Relaxed structures from a DFT study of the gas-phase silylation RuCl2(CO)3 + Si2H6 → Ru(SiH3)Cl(CO)3 + SiH3Cl

They can include metastable forms and fragments. Learned potentials proposed many of the starting structures.

A free molecule (3 C, 1 Cl, 3 H, 3 O, 1 Ru and 1 Si atoms, singlet), relaxed in ωB97X-D3(BJ):
12
pbc="F F F"
Ru -0.285 0.48 -0.777
C -1.227 1.718 0.421
O -1.725 2.43 1.146
C -1.565 -0.869 -0.543
O -2.35 -1.69 -0.407
C 0.889 -0.682 -1.839
O 1.605 -1.346 -2.409
Cl 1.084 2.258 -1.385
Si 0.716 -0.427 1.126
H 1.111 -1.849 0.925
H -0.189 -0.384 2.307
H 1.935 0.361 1.436

The reactants' complex (3 C, 2 Cl, 6 H, 3 O, 1 Ru and 2 Si atoms, singlet), relaxed in ωB97X-D3(BJ):
17
pbc="F F F"
Ru -1.042 -0.191 0.636
C -0.868 -1.563 1.962
O -0.754 -2.39 2.729
C -1.53 1.214 1.844
O -1.819 2.06 2.54
C -2.866 -0.636 0.184
O -3.922 -0.891 -0.126
Cl -0.427 -1.87 -0.941
Cl -1.157 1.465 -1.068
Si 1.747 0.631 -2.18
H 0.751 -0.006 -3.056
H 1.723 2.111 -2.247
H 3.117 0.191 -2.587
Si 1.729 -0.014 0.048
H 2.615 0.926 0.801
H 0.559 0.345 1.042
H 2.144 -1.38 0.421

The products' complex (3 C, 2 Cl, 6 H, 3 O, 1 Ru and 2 Si atoms, singlet), relaxed in ωB97X-D3(BJ):
17
pbc="F F F"
Ru -0.086 -0.182 0.13
C 0.997 -1.158 -1.181
O 1.672 -1.693 -1.914
C -0.797 0.909 1.587
O -1.151 1.563 2.442
C -0.95 -1.746 0.737
O -1.442 -2.698 1.13
Cl -0.311 1.029 -3.518
Cl 1.246 1.726 -0.43
Si 1.726 -0.614 1.63
H 1.51 -1.862 2.42
H 3.001 -0.786 0.889
H 1.89 0.493 2.608
Si -1.529 1.285 -1.909
H -1.369 2.576 -1.23
H -1.487 0.04 -0.997
H -2.92 1.117 -2.394
